Relaxed surfaces of Y5Ni10Al2 (Imm2)

Miller indices refer to the conventional cell with roughly a = 5.1 Å, b = 15.4 Å, c = 7.2 Å. A slab's termination, or an adsorbate's site, needn't be the most stable one. Unless it was free, the lattice is the bulk crystal's, which may come from another functional.

A (101) slab (6 Al, 30 Ni and 15 Y atoms), relaxed in r2SCAN with the first 20 atoms held:
51
Lattice="8.676 0 0 -4.2228 7.579 0 0 0 27.3181" pbc="T T F"
Y 2.602 0.723 11.314
Y -0.635 2.625 11.314
Y 2.852 4.854 11.827
Ni 5.369 3.894 13.036
Ni 0.788 6.585 13.036
Al 5.175 1.46 13.095
Al -1.243 5.231 13.095
Ni 7.279 0.068 13.192
Ni 2.926 2.565 13.23
Ni 0.817 3.805 13.23
Ni -3.484 6.392 13.192
Ni 0.744 1.266 13.31
Y 2.913 0.194 14.716
Y -1.248 2.639 14.716
Ni 5.806 0.36 15.202
Ni -2.512 5.247 15.202
Ni 1.482 2.522 15.32
Y 4.136 3.333 15.491
Y 0.898 5.235 15.491
Y 4.385 7.463 16.004
Y 1.549 2.637 8.166
Al 5.902 2.624 8.798
Al -0.58 6.433 8.798
Ni 3.816 1.307 9.007
Ni -0.715 3.969 9.007
Ni 1.436 0.032 9.062
Ni -0.672 1.27 9.062
Ni 3.681 3.841 9.248
Ni 1.564 5.086 9.248
Ni 3.69 6.28 9.247
Y 5.909 0.059 10.423
Y -2.824 5.19 10.423
Ni 4.71 2.633 11.033
Ni 0.007 5.396 11.033
Ni 4.421 7.524 11.149
Al 4.554 0.324 17.226
Ni 6.546 1.647 17.231
Al -1.934 4.136 17.226
Ni -1.747 6.52 17.231
Ni 2.326 1.425 17.327
Ni 0.113 2.725 17.327
Ni 2.307 3.927 17.421
Ni 4.556 5.179 17.375
Ni 2.307 6.5 17.375
Y 4.113 2.805 19.155
Ni 6.908 3.117 19.243
Y 0.449 4.958 19.155
Ni 3.182 5.415 19.245
Ni -0.639 7.552 19.243
Y 6.592 0.383 19.664
Y -2.874 5.945 19.664

A (101) slab (6 Al, 30 Ni and 15 Y atoms), relaxed in r2SCAN with the first 17 atoms held:
51
Lattice="8.676 0 0 -4.2228 7.579 0 0 0 26.4247" pbc="T T F"
Y 5.894 0.029 11.827
Y -2.843 5.163 11.827
Ni 4.631 2.637 12.313
Ni 0.05 5.329 12.313
Ni 4.401 7.491 12.431
Y 2.602 0.723 12.602
Y -0.635 2.625 12.602
Y 2.852 4.854 13.115
Ni 5.369 3.894 14.324
Ni 0.788 6.585 14.324
Al 5.175 1.46 14.382
Al -1.243 5.231 14.382
Ni 7.279 0.068 14.48
Ni 2.926 2.565 14.517
Ni 0.817 3.805 14.517
Ni -3.484 6.392 14.48
Ni 0.744 1.266 14.598
Y 4.245 2.645 7.501
Y 0.245 4.995 7.501
Ni 3.414 0.006 8.212
Ni -1.657 2.986 8.212
Y 6.421 0.068 8.359
Ni 2.872 4.889 8.378
Y -3.065 5.642 8.359
Y 1.427 2.428 9.352
Ni 3.871 1.31 10.133
Ni -0.74 4.019 10.133
Al 5.864 2.622 10.186
Al -0.564 6.399 10.186
Ni 7.928 1.178 10.294
Ni 3.708 3.816 10.334
Ni 1.529 5.096 10.334
Ni -2.83 7.499 10.294
Ni 3.686 6.274 10.358
Y 2.904 0.176 16.009
Y -1.26 2.623 16.009
Ni 5.739 0.325 16.487
Ni 1.5 2.553 16.5
Ni -2.509 5.172 16.487
Y 4.192 3.199 16.982
Y 0.754 5.219 16.982
Y 4.298 7.315 17.149
Ni 2.266 1.376 18.392
Ni 6.565 1.572 18.378
Ni 0.099 2.649 18.392
Ni -1.822 6.5 18.378
Al 4.462 0.314 18.635
Ni 2.289 3.896 18.597
Al -1.898 4.051 18.635
Ni 4.549 5.189 18.636
Ni 2.319 6.499 18.636

A (031) slab (6 Al, 30 Ni and 15 Y atoms), relaxed in r2SCAN with the first 20 atoms held:
51
Lattice="5.1584 0 0 2.5792 13.0363 0 0 0 27.205" pbc="T T F"
Ni 2.579 10.215 11.324
Ni 2.579 1.558 11.387
Y 5.158 8.753 11.734
Y 2.579 4.316 11.865
Ni 1.337 6.537 13.125
Ni 3.821 6.537 13.125
Al 2.579 8.633 13.293
Ni 2.579 0.154 13.39
Ni 1.338 2.371 13.45
Ni 3.82 2.371 13.45
Ni 5.158 4.429 13.379
Ni 3.917 10.695 13.392
Ni 6.4 10.695 13.392
Y 5.158 0.021 14.095
Y 2.579 4.728 15.101
Y 5.158 8.005 15.105
Al 5.158 11.569 15.304
Ni 5.158 3.008 15.408
Ni 2.579 7.388 15.471
Y 2.579 1.546 15.818
Y 5.158 2.566 7.695
Y 5.158 11.608 7.819
Ni 1.289 0.663 9.138
Ni 3.87 0.663 9.138
Al 2.579 2.749 9.235
Ni 5.158 7.346 9.349
Ni 1.2 4.709 9.402
Ni 3.958 4.709 9.402
Ni 3.95 9.66 9.417
Ni 6.367 9.66 9.417
Ni 2.579 11.666 9.367
Y 2.579 7.244 9.888
Y 5.158 2.273 11.012
Y 5.158 11.909 11.017
Al 5.158 5.764 11.225
Y 2.579 10.152 15.971
Ni 5.158 10.187 17.227
Ni 3.771 12.358 17.15
Ni 6.546 12.358 17.15
Ni 1.279 3.539 17.395
Ni 3.88 3.539 17.395
Al 5.158 1.443 17.461
Ni 3.799 8.158 17.495
Ni 6.518 8.158 17.495
Ni 2.579 6.045 17.566
Y 5.158 5.854 18.234
Ni 2.579 10.418 18.59
Al 2.579 4.321 19.182
Ni 5.158 8.974 19.252
Y 5.158 11.64 19.371
Y 2.579 8.091 19.927

A (011) slab (8 Al, 40 Ni and 20 Y atoms), relaxed in r2SCAN with the first 24 atoms held:
68
Lattice="8.676 0 0 -3.067 9.8504 0 0 0 28.1548" pbc="T T F"
Ni 2.931 0.912 12.08
Ni 1.397 5.838 12.08
Y 7.296 2.272 12.781
Y 5.763 7.197 12.781
Ni 5.198 0.218 12.898
Ni 4.403 2.772 12.898
Ni 3.665 5.143 12.898
Ni 2.87 7.697 12.898
Ni 0.794 0.247 13.145
Ni -0.739 5.173 13.145
Y 1.601 3.2 13.726
Y 0.068 8.125 13.726
Al 5.696 4.475 14.077
Al 4.163 9.4 14.077
Ni -0.177 1.346 15.18
Ni -0.916 3.717 15.18
Ni -1.711 6.271 15.18
Ni -2.449 8.642 15.18
Y 5.088 1.584 15.344
Y 3.555 6.51 15.344
Ni 3.637 3.834 15.359
Ni 2.103 8.759 15.359
Ni 1.527 3.177 16.41
Ni -0.006 8.102 16.41
Al 2.791 3.568 7.79
Ni 5.51 0.355 8.931
Y 2.479 0.719 8.899
Ni 4.746 2.689 8.86
Ni 3.9 5.402 8.864
Y 0.921 5.741 8.904
Ni 3.203 7.763 8.935
Ni 0.773 2.939 9.032
Ni -0.948 7.813 9.148
Ni 7.219 2.245 9.908
Ni 5.607 7.151 9.907
Y 6.08 4.59 10.505
Y 4.534 9.52 10.599
Y 2.798 3.569 10.718
Y 1.242 8.494 10.701
Al 5.029 1.553 10.909
Al 3.468 6.495 10.913
Ni 0.803 1.633 11.081
Ni 0.041 4.03 11.071
Ni -0.745 6.543 11.123
Ni -1.484 8.97 11.134
Y 0.346 5.51 16.862
Y 1.852 0.582 17.125
Y 5.726 4.491 17.074
Y 4.203 9.408 17.089
Al -0.679 2.492 17.225
Al -2.205 7.413 17.223
Ni 3.672 2.612 17.616
Ni 2.975 4.869 17.583
Ni 2.156 7.526 17.576
Ni 1.444 9.78 17.608
Ni 5.83 1.788 18.495
Ni 4.345 6.775 18.451
Ni 7.265 3.701 19.14
Ni 6.595 6 19.127
Ni 8.12 1.206 19.237
Ni 5.854 8.56 19.22
Y -0.007 7.776 19.445
Ni 3.619 1.115 19.471
Y 1.278 3.473 19.465
Ni 2.351 6.127 19.471
Y 4.622 3.997 20.032
Y 3.122 9.181 20.057
Al 1.479 0.477 20.246

A (010) slab (4 Al, 20 Ni and 10 Y atoms), relaxed in r2SCAN with the first 12 atoms held:
34
Lattice="5.1584 0 0 0 7.1178 0 0 0 29.0373" pbc="T T F"
Y 0 1.341 12.03
Ni 2.579 1.046 12.684
Ni 0 4.54 12.668
Ni 1.338 2.895 13.907
Ni 3.82 2.895 13.907
Y 2.579 5.773 13.907
Ni 2.579 1.046 15.13
Ni 0 4.54 15.146
Y 0 1.341 15.784
Y 2.579 3.579 16.32
Ni 1.337 6.12 16.563
Ni 3.821 6.12 16.563
Ni 2.579 0.965 7.925
Ni 0 4.254 7.905
Y 2.579 5.056 8.345
Y 0 0.183 8.483
Ni 1.264 2.609 9.213
Ni 3.895 2.609 9.213
Al 2.579 0.754 10.211
Al 0 4.507 10.183
Ni 1.328 6.145 11.274
Ni 3.831 6.145 11.274
Y 2.579 3.596 11.502
Al 2.579 0.827 17.609
Al 0 4.357 17.648
Ni 1.236 2.56 18.745
Ni 3.922 2.56 18.745
Y 0 7.101 18.932
Y 2.579 4.865 19.571
Ni 2.579 0.998 20.102
Ni 0 4.61 20.172
Y 0 2.154 21.246
Ni 1.231 6.522 21.219
Ni 3.927 6.522 21.219

A (150) slab (8 Al, 40 Ni and 20 Y atoms), relaxed in r2SCAN:
68
Lattice="7.1178 0 0 -3.5589 14.9085 0 0 0 25.1809" pbc="T T F"
Ni 1.18 10.762 7.807
Y 0.133 1.826 8.067
Al 0.726 4.913 8.108
Ni 2.348 3.198 8.222
Ni 2.981 12.2 8.334
Y 1.095 8.222 8.405
Y -1.481 10.863 8.693
Ni -2.703 14.015 8.696
Ni -0.904 6.551 8.758
Y 3.7 5.556 8.913
Y 1.34 14.265 8.985
Ni 2.528 0.993 9.211
Ni 4.69 8.22 9.21
Al 4.421 2.562 9.29
Ni 2.904 10.018 9.367
Ni -0.995 4.228 9.625
Ni 0.944 11.766 9.828
Ni 1.138 6.149 10.174
Ni -0.984 13.545 10.333
Ni 2.874 7.75 10.634
Al 0.756 0.387 10.698
Y 3.582 12.358 10.843
Ni 6.134 1.986 10.863
Y 1.445 3.529 10.853
Ni 4.507 9.542 11.145
Y -1.323 6.518 11.425
Ni 4.478 3.844 11.484
Ni -0.991 11.391 11.58
Y 1.382 9.858 11.664
Y 3.598 1.026 11.775
Ni 2.918 5.646 11.853
Al 0.818 13.038 11.91
Ni 2.555 14.741 12.224
Ni 1.084 7.273 12.36
Ni 1.084 1.651 12.821
Ni -1.004 9.092 12.957
Ni 2.918 3.278 13.328
Al 4.377 10.794 13.271
Y 3.598 7.898 13.406
Y -2.177 13.975 13.517
Ni 2.568 12.441 13.601
Ni 4.478 5.08 13.697
Y 5.795 2.406 13.756
Ni 0.948 14.29 14.036
Y 1.445 5.395 14.328
Ni -0.984 6.938 14.318
Y 0.023 11.475 14.338
Ni 2.874 1.174 14.547
Al 0.756 8.537 14.482
Ni 2.575 10.288 14.848
Ni 1.138 2.775 15.007
Ni -2.615 12.067 15.353
Ni -0.995 4.696 15.555
Ni -0.655 13.815 15.814
Al 4.421 6.362 15.891
Ni 4.69 0.704 15.971
Ni 2.528 7.931 15.97
Y -2.219 9.568 16.196
Y 3.7 3.369 16.268
Ni 6.213 2.373 16.423
Ni 0.855 9.817 16.485
Y 2.078 12.969 16.488
Y 1.095 0.702 16.775
Ni -0.578 11.633 16.847
Ni 2.348 5.726 16.959
Al 0.726 4.011 17.073
Y 0.133 7.098 17.114
Ni -2.379 13.07 17.374

A (130) slab (6 Al, 30 Ni and 15 Y atoms), relaxed in r2SCAN with the first 19 atoms held:
51
Lattice="7.1178 0 0 -3.5589 10.7622 0 0 0 25.6131" pbc="T T F"
Y 1.341 5.014 10.792
Y 5.773 1.854 11.235
Y -2.218 9.457 11.678
Ni 2.561 7.954 12.048
Ni 2.895 0.962 12.098
Ni 1.046 2.705 12.115
Al 4.374 6.321 12.145
Ni 0.981 9.901 12.137
Ni -0.998 4.593 12.282
Y 3.579 3.532 12.971
Y 0.02 7.23 13.086
Ni 2.561 6.169 13.774
Ni 4.54 0.861 13.919
Al 0.816 4.441 13.911
Ni -2.513 8.058 13.941
Ni 6.12 2.808 14.008
Ni -0.664 9.8 13.958
Y 1.341 1.305 14.378
Y 2.214 8.908 14.821
Y 1.54 2.527 8.02
Y -1.316 4.847 8.155
Ni 0.881 6.344 8.633
Al -2.738 10.151 8.583
Ni 6.333 1.264 8.69
Ni 2.846 4.683 8.652
Ni 4.483 2.709 8.773
Ni -1.145 8.305 8.899
Y 3.763 0.056 9.178
Y 3.5 7.284 9.238
Ni 2.577 9.898 10.21
Ni 1.142 1.059 10.289
Al 0.812 8.159 10.348
Ni 2.858 2.681 10.416
Ni 4.461 4.552 10.436
Ni -1.042 6.516 10.416
Y 5.186 5.489 14.997
Ni 2.628 4.335 15.604
Ni 0.971 6.185 15.644
Al 4.456 2.559 15.734
Ni -0.75 8.007 15.668
Ni 6.119 0.885 15.816
Ni -2.453 9.638 15.819
Y 0.052 10.535 16.833
Y 0.133 3.699 16.947
Ni 2.446 2.353 17.015
Ni 1.037 7.935 17.198
Ni 4.403 4.429 17.258
Ni -0.839 6.226 17.269
Ni 2.663 9.674 17.302
Al 0.754 0.68 17.397
Y 3.691 7.191 17.365

A (110) slab (6 Al, 30 Ni and 15 Y atoms), relaxed in r2SCAN:
51
Lattice="7.1178 0 0 -3.5589 7.9125 0 0 0 29.1331" pbc="T T F"
Y 1.618 1.876 7.866
Ni 2.6 4.85 7.895
Ni 4.441 1.07 8.049
Al 4.391 3.432 8.433
Y -0.036 4.825 8.666
Ni -0.702 7.47 8.704
Ni -2.5 5.873 9.144
Ni 6.194 2.041 9.33
Ni 1.013 0.321 10.03
Ni 2.536 4.043 10.013
Y 2.236 6.931 9.979
Y 3.578 1.388 10.559
Al 0.787 2.682 10.859
Ni -0.726 6.597 10.901
Y 4.981 4.376 11.41
Ni 6.128 1.271 11.74
Ni 0.918 5.012 11.715
Ni 2.568 3.303 12.504
Ni 0.948 7.374 12.577
Y 1.305 0.047 12.751
Al 4.375 1.876 13.375
Ni -0.695 5.775 13.403
Y 0.021 3.105 13.769
Ni 4.595 4.245 14.115
Ni 6.104 0.386 14.272
Y 2.212 5.39 14.567
Ni 2.546 2.482 14.861
Ni -2.523 6.535 15.018
Y 0.021 7.675 15.365
Ni -0.695 5.005 15.731
Al 0.816 0.992 15.758
Y 4.864 2.821 16.383
Ni 0.948 3.407 16.556
Ni 2.568 7.478 16.629
Ni 2.569 1.597 17.393
Ni 0.918 5.769 17.418
Y -2.136 6.404 17.723
Ni -0.726 4.183 18.232
Al 4.346 0.186 18.274
Y 0.019 1.48 18.574
Ni 4.572 2.547 19.103
Ni 2.536 6.737 19.121
Y 2.236 3.849 19.154
Ni 2.636 0.827 19.804
Ni 4.618 4.907 19.99
Ni -0.702 3.311 20.429
Y -0.036 5.955 20.467
Al -2.727 7.348 20.7
Ni 0.882 1.798 21.084
Ni 2.6 5.93 21.238
Y 5.177 0.992 21.267

A (112) slab (8 Al, 40 Ni and 20 Y atoms), relaxed in r2SCAN with the first 27 atoms held:
68
Lattice="8.676 0 0 -2.6892 11.0118 0 0 0 26.5859" pbc="T T F"
Y 4.385 10.567 11.234
Ni 6.164 8.212 11.332
Ni 7.279 2.658 11.437
Y 0.898 8.311 11.605
Ni 5.011 1.616 11.696
Ni 0.739 1.496 11.913
Y -1.248 5.615 11.872
Al 2.98 0.385 12.263
Y 4.136 6.551 12.326
Ni 1.482 5.735 12.475
Ni -1.774 10.138 12.717
Y 2.913 3.352 12.799
Ni 2.35 10.129 12.929
Ni 5.806 3.69 13.186
Ni 4.46 8.982 13.4
Al 6.708 7.908 13.694
Ni 2.277 7.81 13.967
Y -0.068 3.555 14.108
Ni 1.711 1.2 14.207
Ni 0.137 6.657 14.312
Y 5.121 1.298 14.48
Ni 6.545 5.616 14.57
Y 0.285 9.614 14.747
Ni 2.273 5.495 14.788
Al 4.513 4.385 15.138
Y 5.669 10.55 15.201
Ni 3.015 9.734 15.35
Ni 1.283 0.804 7.83
Al 0.845 10.7 7.932
Y 3.123 6.938 8.53
Ni 5.169 10.791 8.508
Ni 4.839 4.204 8.62
Y 5.916 1.549 8.72
Y -0.806 4.284 8.817
Ni 3.028 9.719 8.795
Ni 0.841 8.534 9.021
Al -1.267 7.349 9.309
Ni 5.112 8.551 9.282
Y 2.647 2.472 9.428
Ni -0.066 1.791 9.62
Ni 5.454 6.104 9.857
Y -1.293 10.293 9.898
Ni 0.839 6.106 9.984
Ni 1.542 10.8 10.293
Ni 2.951 4.988 10.456
Al 5.204 3.832 10.833
Ni 0.75 3.819 11.04
Ni 2.442 3.172 15.601
Y 4.45 7.334 15.64
Ni 6.53 3.21 15.8
Ni -1.337 7.699 16.066
Ni 0.057 1.987 16.235
Al 2.25 0.986 16.5
Ni 6.529 0.82 16.778
Y 1.469 7.365 16.94
Ni 3.352 5.079 17.08
Ni 1.619 10.719 17.078
Ni -0.68 9.748 17.434
Y 6.571 5.43 17.524
Ni 3.844 9.491 17.511
Y 4.606 2.485 17.892
Ni 7.378 2.817 17.938
Al 5.941 8.539 17.937
Y 1.293 3.634 18.095
Ni 4.064 7.028 18.166
Ni -0.659 7.557 18.416
Y 8.494 0.456 18.669
Ni 2.574 0.806 18.706

A (051) slab (8 Al, 40 Ni and 20 Y atoms), relaxed in r2SCAN with the first 28 atoms held:
68
Lattice="5.1584 0 0 2.5792 19.3027 0 0 0 26.0974" pbc="T T F"
Y 5.158 1.964 11.102
Ni 5.158 13.231 11.088
Y 2.579 4.234 11.475
Ni 2.579 1.438 11.591
Ni 3.917 10.792 11.617
Ni 6.4 10.792 11.617
Y 2.579 13.25 11.805
Y 5.158 18.063 11.792
Al 2.579 8.756 11.957
Ni 1.337 6.671 12.236
Ni 3.821 6.671 12.236
Ni 2.579 16.447 12.456
Ni 5.158 4.666 12.931
Y 5.158 15.105 13.167
Al 5.158 12.051 13.302
Ni 1.338 2.669 13.435
Ni 3.82 2.669 13.435
Ni 2.579 0.49 13.846
Y 5.158 8.525 13.861
Y 2.579 10.796 14.234
Ni 2.579 8 14.349
Ni 3.917 17.354 14.376
Ni 6.4 17.354 14.376
Y 5.158 0.509 14.564
Y 2.579 5.322 14.551
Al 2.579 15.317 14.715
Ni 3.821 13.233 14.995
Ni 6.496 13.233 14.995
Y 5.158 2.095 7.674
Al 2.579 18.29 7.875
Ni 1.246 8.823 8.089
Ni 3.912 8.823 8.089
Ni 5.158 6.525 8.408
Y 2.579 14.645 8.379
Y 5.158 16.984 8.597
Ni 1.211 4.203 8.965
Ni 3.947 4.203 8.965
Y 5.158 11.442 8.968
Ni 5.158 14.225 8.971
Y 2.579 6.717 9.08
Al 2.579 2.237 9.241
Ni 1.355 0.172 9.413
Ni 3.803 0.172 9.413
Ni 2.579 9.889 9.74
Ni 2.579 17.4 10.12
Y 5.158 8.534 10.4
Al 5.158 5.501 10.602
Ni 3.904 15.46 10.666
Ni 6.412 15.46 10.666
Ni 5.158 3.728 15.208
Ni 5.158 11.182 15.632
Y 2.579 2.439 16.03
Al 5.158 18.571 15.964
Ni 1.374 9.175 16.17
Ni 3.784 9.175 16.17
Ni 2.579 7.011 16.574
Ni 2.579 14.353 16.822
Y 5.158 15.087 16.763
Ni 1.342 4.804 16.942
Ni 3.817 4.804 16.942
Y 2.579 17.341 17.267
Y 2.579 11.597 17.387
Ni 1.224 0.591 17.452
Ni 3.934 0.591 17.452
Al 5.158 2.77 17.492
Y 5.158 7.144 17.457
Ni 5.158 10.253 17.741
Ni 5.158 17.887 18.14

A (141) slab (8 Al, 40 Ni and 20 Y atoms), relaxed in r2SCAN with the first 30 atoms held:
68
Lattice="8.7904 0 0 1.6589 11.2133 0 0 0 25.9624" pbc="T T F"
Ni 3.728 2.161 10.917
Ni 8.072 2.179 10.88
Y 1.793 4.022 10.893
Ni 4.372 8.005 10.892
Y 5.779 0.26 11.022
Ni 10.225 10.949 11.165
Al 6.569 8.672 11.725
Y 8.806 6.591 11.832
Al 2.174 8.697 11.752
Y 2.454 0.04 11.939
Ni 5.954 2.917 11.882
Y 5.481 5.656 11.949
Ni 2.803 6.391 12.337
Ni 8.768 9.451 12.507
Ni 3.728 3.793 12.74
Ni 8.072 3.832 12.726
Ni 4.498 1.42 13.223
Y 7.556 0.91 13.679
Ni 1.345 4.893 13.678
Ni 2.36 10.263 13.703
Ni 6.703 10.28 13.667
Y 4.411 8.361 13.808
Ni 7.198 7.837 13.952
Al 3.542 5.56 14.511
Al 7.937 5.585 14.538
Y 5.779 3.48 14.618
Y 2.454 2.544 14.736
Y 9.876 8.141 14.725
Ni 4.586 11.019 14.668
Ni 8.566 3.28 15.123
Ni 1.84 7.351 7.844
Y 9.004 3.441 7.969
Ni 6.927 5.259 8.324
Y 4.573 6.605 8.302
Ni 5.719 0.001 8.423
Ni 2.3 5.122 8.465
Ni 2.835 2.91 8.699
Y 3.022 9.649 8.942
Al 3.501 0.602 8.968
Al 7.923 0.659 8.965
Y 5.562 3.054 8.991
Y 8.489 8.744 9.046
Ni 8.995 6.001 9.17
Ni 5.772 9.484 9.555
Ni 1.307 1.31 9.675
Ni 6.717 6.979 9.949
Ni 2.298 6.952 10.038
Ni 7.542 4.476 10.441
Ni 5.775 6.302 15.346
Ni 5.019 0.732 15.456
Ni 0.691 0.669 15.589
Ni 3.118 9.6 15.953
Ni 3.674 7.195 16.344
Ni 7.14 1.73 16.448
Y 6.193 8.996 16.38
Ni 8.133 7.058 16.498
Ni 4.285 4.615 16.6
Y 1.536 5.374 16.834
Al 5.056 2.359 17.346
Al 0.447 2.461 17.296
Ni 1.531 8.041 17.283
Ni 2.742 3.041 17.495
Y 6.806 5.025 17.494
Y 2.828 0.346 17.595
Ni 7.252 11.176 17.622
Y 9.88 10.676 17.684
Ni 3.636 8.949 18.042
Ni 8.14 8.815 18.068

A (121) slab (6 Al, 30 Ni and 15 Y atoms), relaxed in r2SCAN with the first 20 atoms held:
51
Lattice="8.676 0 0 1.3862 8.6805 0 0 0 26.2152" pbc="T T F"
Ni 4.864 5.287 11.128
Ni 8.535 0.698 11.297
Ni 9.268 5.084 11.272
Y 4.974 2.557 11.76
Ni 1.564 2.839 11.827
Al 2.108 0.527 12.397
Al 2.832 4.863 12.415
Ni 6.353 0.267 12.525
Ni 4.125 6.881 12.883
Y 6.927 5.98 13.123
Y 1.232 7.303 13.175
Y 8.211 2.04 13.59
Ni 4.212 0.055 13.71
Ni 0.768 4.555 13.718
Ni 4.892 4.345 13.751
Ni 5.557 1.985 14.418
Y 2.827 2.598 14.468
Ni 3.33 8.597 14.774
Ni 7.001 4.008 14.944
Ni 7.734 8.395 14.918
Ni 2.825 6.235 7.856
Y 7.782 7.534 8.157
Ni 4.606 8.122 8.382
Al 5.1 5.808 8.685
Al 4.516 1.47 8.791
Ni 9.357 5.681 8.985
Ni 5.58 3.547 9.407
Y 2.801 3.973 9.372
Y 8.242 2.96 9.652
Ni 6.478 0.943 10.067
Ni 2.357 1.269 10.077
Ni 7.117 5.494 10.054
Y 2.502 7.353 10.065
Ni 8.481 7.376 10.762
Y 5.748 7.949 10.807
Y 3.324 5.848 15.372
Ni 8.717 6.163 15.496
Al 9.215 3.899 16.005
Al 9.979 8.217 16.046
Ni 4.895 3.575 16.075
Ni 1.239 1.512 16.56
Y 4.042 0.439 16.742
Y 7.062 1.901 17.129
Ni 2.688 3.392 17.184
Ni 7.944 7.728 17.176
Ni 3.259 7.661 17.278
Y 6.62 5.384 17.358
Ni 3.939 5.349 17.809
Ni 9.16 3.316 18.189
Ni 4.816 3.122 18.269
Y 1.325 5.931 18.256

A (100) slab (8 Al, 40 Ni and 20 Y atoms), relaxed in r2SCAN:
68
Lattice="7.1178 0 0 0 14.9606 0 0 0 25.5212" pbc="T T F"
Ni 2.949 0 7.897
Ni 6.154 2.587 7.949
Ni 6.154 12.374 7.949
Y 3.533 2.44 8.734
Y 3.533 12.52 8.734
Ni 1.056 1.271 8.798
Y 5.18 5.452 8.848
Y 5.18 9.508 8.848
Ni 1.056 13.69 8.798
Al 0.824 3.818 8.865
Al 0.824 11.143 8.865
Ni 0.885 6.249 9.237
Ni 0.885 8.711 9.237
Y 5.81 0 9.357
Ni 2.846 0 10.177
Ni 6.094 2.724 10.207
Ni 2.608 4.842 10.168
Ni 2.608 10.119 10.168
Ni 6.094 12.237 10.207
Ni 6.302 7.48 10.271
Y 1.39 1.948 11.428
Al 4.331 3.762 11.427
Ni 4.578 6.214 11.411
Ni 4.578 8.746 11.411
Al 4.331 11.198 11.427
Y 1.39 13.013 11.428
Ni 4.448 1.271 11.515
Y 0.027 5.075 11.521
Y 0.027 9.885 11.521
Ni 4.448 13.689 11.515
Y 2.246 7.48 11.625
Ni 2.563 4.822 12.732
Ni 6.324 7.48 12.732
Ni 2.563 10.138 12.732
Ni 2.766 0 12.789
Ni 6.122 2.658 12.79
Ni 6.122 12.302 12.79
Y 5.804 0 13.896
Y 3.586 2.405 14
Ni 0.889 6.209 14.006
Ni 0.889 8.752 14.006
Y 3.586 12.556 14
Ni 1.019 1.266 14.11
Al 0.772 3.718 14.095
Y 4.949 5.532 14.094
Y 4.949 9.428 14.094
Al 0.772 11.243 14.095
Ni 1.019 13.695 14.11
Ni 2.743 0 15.25
Ni 2.535 4.757 15.314
Ni 6.405 7.48 15.344
Ni 2.535 10.204 15.314
Ni 6.166 2.639 15.354
Ni 6.166 12.322 15.354
Y 2.252 7.48 16.165
Ni 4.444 1.231 16.284
Ni 4.444 13.73 16.284
Y 1.621 2.028 16.673
Al 4.383 3.663 16.656
Ni 4.615 6.209 16.723
Ni 4.615 8.751 16.723
Al 4.383 11.298 16.656
Y 1.621 12.933 16.673
Y 7.092 5.04 16.787
Y 7.092 9.921 16.787
Ni 2.595 4.894 17.573
Ni 6.508 7.48 17.625
Ni 2.595 10.067 17.573
